Relaxed point defects in Ag4SiO4 (P42/n)

Each is one defect in a periodic cell, named by the atoms that it adds and removes. Nearby atoms may have rearranged, and its site needn't be the most stable one. Unless it was free, the lattice is the bulk crystal's, which may come from another functional.

Si in place of one Ag atom (Ag31O32Si9, charge +2, atomic moments summing to 0.9 μB), loosely relaxed in r2SCAN:
72
Lattice="-7.4149 -7.4149 0 7.4149 -7.4149 0 0 -7.4149 9.5183" pbc="T T T"
Ag -2.84 -8.801 0.111
Ag 2.878 -6.067 0.186
Si 0.158 -14.614 0.364
Ag 4.517 -8.68 0.403
O 0.323 -8.842 0.855
O -0.461 -6.237 0.907
O 0.263 -13.193 1.336
O 3.112 -10.043 1.332
O -6.89 -8.51 1.264
O -3.093 -5.103 1.285
O -3.166 -12.35 1.406
O -4.151 -9.824 1.405
Ag 0.835 -5.107 2.125
Si 3.67 -11.321 2.171
Si -3.709 -11.095 2.328
Ag 6.536 -9.853 2.312
Ag -2.235 -6.731 2.444
Ag -0.34 -10.211 2.509
Ag -2.578 -14.024 2.588
Ag 2.278 -8.476 2.572
Ag -4.865 -8.077 2.601
Si 0.775 -12.615 2.796
O 2.315 -12.045 2.876
O -5.013 -11.591 3.204
O 4.738 -10.79 3.282
O -2.501 -10.617 3.319
O 0.943 -14.013 3.712
O -1.116 -8.011 3.743
O -1.454 -15.229 3.915
O 1.386 -7.065 3.872
Ag -6.039 -10.195 4.413
Ag -1.341 -11.962 4.512
Ag 5.952 -12.024 4.49
Ag 3.381 -13.715 4.633
Si -0.158 -14.74 4.776
Ag 1.22 -10.587 4.846
Ag -2.776 -8.792 4.844
Si 0.055 -7.446 4.762
Ag -4.509 -13.466 4.977
Ag 4.411 -8.811 4.998
O 0.541 -16 5.506
O -0.474 -6.123 5.581
O -0.537 -13.534 5.803
O 0.461 -8.627 5.816
O -3.143 -12.271 6.11
O 3.088 -9.997 6.14
O -4.121 -9.761 6.158
O 3.985 -12.55 6.359
Ag -0.784 -17.218 6.828
Ag -6.584 -12.464 6.882
Ag -0.882 -9.627 7.043
Ag 0.807 -12.473 7.069
Si -3.659 -11.041 7.081
Si 3.622 -11.175 7.168
Ag 2.406 -15.65 7.319
Ag -2.455 -14.008 7.271
Ag 2.345 -8.242 7.33
Ag 5.129 -13.837 7.619
O -4.946 -11.577 7.949
O -2.454 -18.069 7.955
O -2.438 -10.574 8.082
O 2.358 -11.497 8.184
O -1.274 -15.308 8.489
O 1.288 -14.442 8.616
O -6.203 -14.345 8.679
Ag 1.285 -17.693 9.134
O 6.049 -14.705 9.326
Ag -1.219 -11.909 9.297
Ag -1.262 -19.144 9.504
Si -0.024 -14.926 9.483
Ag -4.325 -13.627 9.453
Ag 1.275 -10.146 9.48
